Relaxed structures: Al2SSe2

One point defect at a time was put into Al2SSe2: S vacancy; Se vacancy; S interstitial. The perfect cell has 45 atoms. Its lattice was held, and the atoms relaxed.

A neutral S vacancy in Al2SSe2 (Imm2), 45-atom cell, relaxed in HSE06:
{"group": "Imm2", "cell": {"a": 11.415, "b": 11.495, "c": 16.84}, "sites": [["Al", "4c", 0.1178, 0, 0.9971], ["Al", "4c", 0.1571, 0, 0.3352], ["Al", "4c", 0.1577, 0, 0.6664], ["Al", "8e", 0.1563, 0.3313, 0.9989], ["Al", "8e", 0.1565, 0.3354, 0.3356], ["Al", "8e", 0.1613, 0.3351, 0.6639], ["S", "2a", 0, 0, 0.4095], ["S", "2a", 0, 0, 0.7401], ["S", "4d", 0, 0.3195, 0.0743], ["S", "4d", 0, 0.3357, 0.4103], ["S", "4d", 0, 0.3412, 0.7337], ["Se", "4c", 0.162, 0.5, 0.912], ["Se", "4c", 0.1636, 0.5, 0.2449], ["Se", "4c", 0.1974, 0.5, 0.5765], ["Se", "8e", 0.1612, 0.1675, 0.9092], ["Se", "8e", 0.1645, 0.1676, 0.2473], ["Se", "8e", 0.1656, 0.1665, 0.5772]]}

A neutral S vacancy in Al2SSe2 (Imm2), 45-atom cell, relaxed in PBEsol:
{"group": "Imm2", "cell": {"a": 11.308, "b": 11.406, "c": 16.495}, "sites": [["Al", "4c", 0.1183, 0, 0.9988], ["Al", "4c", 0.1566, 0, 0.336], ["Al", "4c", 0.157, 0, 0.667], ["Al", "8e", 0.1555, 0.3356, 0.3361], ["Al", "8e", 0.1558, 0.3308, 0.9993], ["Al", "8e", 0.1602, 0.335, 0.6647], ["S", "2a", 0, 0, 0.4147], ["S", "2a", 0, 0, 0.7451], ["S", "4d", 0, 0.3175, 0.0789], ["S", "4d", 0, 0.336, 0.4154], ["S", "4d", 0, 0.3406, 0.7396], ["Se", "4c", 0.1566, 0.5, 0.9093], ["Se", "4c", 0.1578, 0.5, 0.2416], ["Se", "4c", 0.1901, 0.5, 0.5732], ["Se", "8e", 0.1565, 0.1672, 0.906], ["Se", "8e", 0.159, 0.1674, 0.2445], ["Se", "8e", 0.1599, 0.1667, 0.5743]]}

A neutral S vacancy in Al2SSe2 (Imm2), 45-atom cell, relaxed in r2SCAN:
{"group": "Imm2", "cell": {"a": 11.41, "b": 11.493, "c": 16.729}, "sites": [["Al", "4c", 0.1182, 0, 0.9973], ["Al", "4c", 0.1568, 0, 0.3352], ["Al", "4c", 0.1574, 0, 0.6666], ["Al", "8e", 0.156, 0.3315, 0.999], ["Al", "8e", 0.1562, 0.3353, 0.3357], ["Al", "8e", 0.1608, 0.335, 0.664], ["S", "2a", 0, 0, 0.4105], ["S", "2a", 0, 0, 0.7412], ["S", "4d", 0, 0.3208, 0.0754], ["S", "4d", 0, 0.3356, 0.4114], ["S", "4d", 0, 0.3406, 0.7351], ["Se", "4c", 0.1613, 0.5, 0.9112], ["Se", "4c", 0.1629, 0.5, 0.2444], ["Se", "4c", 0.1952, 0.5, 0.5758], ["Se", "8e", 0.1606, 0.1677, 0.9086], ["Se", "8e", 0.1637, 0.1676, 0.2466], ["Se", "8e", 0.1648, 0.1665, 0.5766]]}

A neutral Se vacancy in Al2SSe2 (Imm2), 45-atom cell, relaxed in HSE06:
44
Lattice="0 -11.4151 0 -11.4948 0 0 -5.7474 -5.7076 -8.4201" pbc="T T T"
Al -5.747 -15.368 -8.416
Al -13.398 -7.447 -8.348
Al -9.592 -7.447 -8.348
Al -13.224 -15.171 -8.245
Al -9.765 -15.171 -8.245
S -11.495 -11.49 -6.963
Se -15.292 -15.222 -6.915
Se -7.697 -15.222 -6.915
S -15.341 -11.395 -6.867
S -7.649 -11.395 -6.867
Se -11.495 -7.665 -6.855
Se -15.341 -7.575 -6.902
Se -7.648 -7.575 -6.902
Al -11.495 -13.507 -6.045
Al -7.655 -13.189 -5.618
Al -3.84 -13.189 -5.618
Al -11.495 -9.768 -5.603
Al -7.659 -9.624 -5.593
Al -3.836 -9.624 -5.593
Se -13.294 -13.422 -4.326
Se -9.696 -13.422 -4.326
Se -5.747 -13.225 -4.105
Se -13.417 -9.614 -4.093
Se -9.572 -9.614 -4.093
Se -5.747 -9.492 -4.092
S -5.747 -5.639 -4.054
S -13.421 -5.768 -4.049
S -9.569 -5.768 -4.049
Al -13.4 -3.933 -2.854
Al -9.59 -3.933 -2.854
Al -9.582 -7.556 -2.79
Al -1.913 -7.556 -2.79
Al -5.747 -7.429 -2.8
Al -5.747 -3.851 -2.8
S -11.495 -11.448 -1.253
Se -11.495 -7.615 -1.293
Se -7.648 -7.523 -1.291
Se -3.847 -7.523 -1.291
Se -11.495 -3.851 -1.34
Se -7.686 -3.723 -1.344
Se -3.808 -3.723 -1.344
S -7.528 -11.278 -1.051
S -3.967 -11.278 -1.051
Al 0 -1.823 -0.001

A neutral Se vacancy in Al2SSe2 (Imm2), 45-atom cell, relaxed in PBEsol:
44
Lattice="0 -11.3078 0 -11.4063 0 0 -5.7031 -5.6539 -8.2476" pbc="T T T"
Al -13.296 -7.363 -8.18
Al -9.517 -7.363 -8.18
Al -13.108 -15.024 -8.061
Al -9.705 -15.024 -8.061
S -11.406 -11.381 -6.901
S -15.224 -11.288 -6.809
S -7.588 -11.288 -6.809
Se -15.175 -15.142 -6.722
Se -7.637 -15.142 -6.722
Se -11.406 -7.536 -6.658
Se -15.227 -7.443 -6.707
Se -7.586 -7.443 -6.707
Al -11.406 -13.395 -5.954
Al -7.59 -13.056 -5.51
Al -3.817 -13.056 -5.51
Al -11.406 -9.689 -5.492
Al -7.6 -9.542 -5.486
Al -3.806 -9.542 -5.486
Se -13.179 -13.243 -4.207
Se -9.634 -13.243 -4.207
S -5.703 -5.578 -4.054
Se -5.703 -13.031 -3.965
Se -13.317 -9.596 -3.959
Se -9.496 -9.596 -3.959
Se -5.703 -9.459 -3.957
S -13.317 -5.721 -4.049
S -9.496 -5.721 -4.049
Al -5.703 -7.345 -2.753
Al -13.296 -3.909 -2.804
Al -9.516 -3.909 -2.804
Al -9.51 -7.487 -2.743
Al -1.897 -7.487 -2.743
Al -5.703 -3.818 -2.746
S -11.406 -11.354 -1.311
Se -11.406 -3.888 -1.263
Se -7.629 -3.748 -1.263
Se -3.777 -3.748 -1.263
Se -11.406 -7.492 -1.218
Se -7.594 -7.384 -1.222
Se -3.812 -7.384 -1.222
S -7.468 -11.156 -1.098
S -3.938 -11.156 -1.098
Al -11.406 -9.59 -0.006
Al -11.406 -1.809 -0.008

A neutral Se vacancy in Al2SSe2 (Imm2), 45-atom cell, relaxed in r2SCAN:
44
Lattice="0 -11.4104 0 -11.4931 0 0 -5.7465 -5.7052 -8.3644" pbc="T T T"
Al -5.747 -15.367 -8.363
Al -13.397 -7.442 -8.295
Al -9.589 -7.442 -8.295
Al -13.228 -15.171 -8.19
Al -9.759 -15.171 -8.19
Se -15.295 -15.227 -6.857
Se -7.692 -15.227 -6.857
S -11.493 -11.481 -6.931
S -15.337 -11.391 -6.839
S -7.649 -11.391 -6.839
Se -15.339 -7.565 -6.845
Se -11.493 -7.649 -6.802
Se -7.647 -7.565 -6.845
Al -11.493 -13.496 -6.001
Al -7.652 -13.18 -5.581
Al -3.841 -13.18 -5.581
Al -11.493 -9.763 -5.566
Al -7.659 -9.624 -5.558
Al -3.835 -9.624 -5.558
Se -13.296 -13.402 -4.282
Se -9.69 -13.402 -4.282
Se -5.747 -13.21 -4.066
Se -13.415 -9.617 -4.057
Se -9.571 -9.617 -4.057
Se -5.747 -9.498 -4.056
S -13.416 -5.762 -4.041
S -9.57 -5.762 -4.041
S -5.747 -5.638 -4.046
Al -9.582 -7.547 -2.774
Al -1.911 -7.547 -2.774
Al -5.747 -7.424 -2.785
Al -13.398 -3.934 -2.834
Al -9.588 -3.934 -2.834
Al -5.747 -3.854 -2.783
S -11.493 -11.446 -1.263
Se -11.493 -7.604 -1.274
Se -7.649 -7.512 -1.277
Se -3.844 -7.512 -1.277
Se -11.493 -3.86 -1.319
Se -7.684 -3.735 -1.323
Se -3.809 -3.735 -1.323
S -7.536 -11.275 -1.065
S -3.957 -11.275 -1.065
Al 0 -1.82 -0.001

A neutral S interstitial in Al2SSe2 (Imm2), 45-atom cell, relaxed in HSE06:
{"group": "Imm2", "cell": {"a": 11.415, "b": 11.495, "c": 16.84}, "sites": [["Al", "4c", 0.1469, 0, 0.6729], ["Al", "4c", 0.1557, 0, 0.9995], ["Al", "4c", 0.1573, 0, 0.3324], ["Al", "8e", 0.1566, 0.3354, 0.0008], ["Al", "8e", 0.1575, 0.3327, 0.3335], ["Al", "8e", 0.1586, 0.3328, 0.6628], ["S", "2a", 0, 0, 0.0746], ["S", "2a", 0, 0, 0.4063], ["S", "4d", 0, 0.0962, 0.7448], ["S", "4d", 0, 0.3327, 0.4071], ["S", "4d", 0, 0.3346, 0.0752], ["S", "4d", 0, 0.3456, 0.7366], ["Se", "4c", 0.1634, 0.5, 0.9102], ["Se", "4c", 0.1648, 0.5, 0.575], ["Se", "4c", 0.17, 0.5, 0.2459], ["Se", "8e", 0.1648, 0.1631, 0.5774], ["Se", "8e", 0.165, 0.1683, 0.9127], ["Se", "8e", 0.1652, 0.167, 0.2438]]}

A neutral S interstitial in Al2SSe2 (Imm2), 45-atom cell, relaxed in PBEsol:
{"group": "Imm2", "cell": {"a": 11.308, "b": 11.406, "c": 16.495}, "sites": [["Al", "4c", 0.1453, 0, 0.6731], ["Al", "4c", 0.1549, 0, 0.0006], ["Al", "4c", 0.1567, 0, 0.3329], ["Al", "8e", 0.1557, 0.3355, 0.0014], ["Al", "8e", 0.1568, 0.3332, 0.3341], ["Al", "8e", 0.1584, 0.3321, 0.6628], ["S", "2a", 0, 0, 0.0803], ["S", "2a", 0, 0, 0.4112], ["S", "4d", 0, 0.1002, 0.7471], ["S", "4d", 0, 0.3326, 0.4122], ["S", "4d", 0, 0.3349, 0.0804], ["S", "4d", 0, 0.3453, 0.7415], ["Se", "4c", 0.1578, 0.5, 0.9072], ["Se", "4c", 0.1591, 0.5, 0.5721], ["Se", "4c", 0.1651, 0.5, 0.2425], ["Se", "8e", 0.1595, 0.1629, 0.5737], ["Se", "8e", 0.1597, 0.1683, 0.9103], ["Se", "8e", 0.1598, 0.1673, 0.2409]]}

A neutral S interstitial in Al2SSe2 (Imm2), 45-atom cell, relaxed in r2SCAN:
{"group": "Imm2", "cell": {"a": 11.41, "b": 11.493, "c": 16.729}, "sites": [["Al", "4c", 0.146, 0, 0.6732], ["Al", "4c", 0.1552, 0, 0.9996], ["Al", "4c", 0.157, 0, 0.3325], ["Al", "8e", 0.1562, 0.3354, 0.0009], ["Al", "8e", 0.1572, 0.3328, 0.3336], ["Al", "8e", 0.1585, 0.3328, 0.6626], ["S", "2a", 0, 0, 0.0759], ["S", "2a", 0, 0, 0.4073], ["S", "4d", 0, 0.0976, 0.7455], ["S", "4d", 0, 0.3326, 0.4082], ["S", "4d", 0, 0.3347, 0.0764], ["S", "4d", 0, 0.3459, 0.7374], ["Se", "4c", 0.1626, 0.5, 0.9096], ["Se", "4c", 0.1641, 0.5, 0.5742], ["Se", "4c", 0.1693, 0.5, 0.2452], ["Se", "8e", 0.1641, 0.1632, 0.5766], ["Se", "8e", 0.1644, 0.1684, 0.9124], ["Se", "8e", 0.1646, 0.167, 0.2432]]}
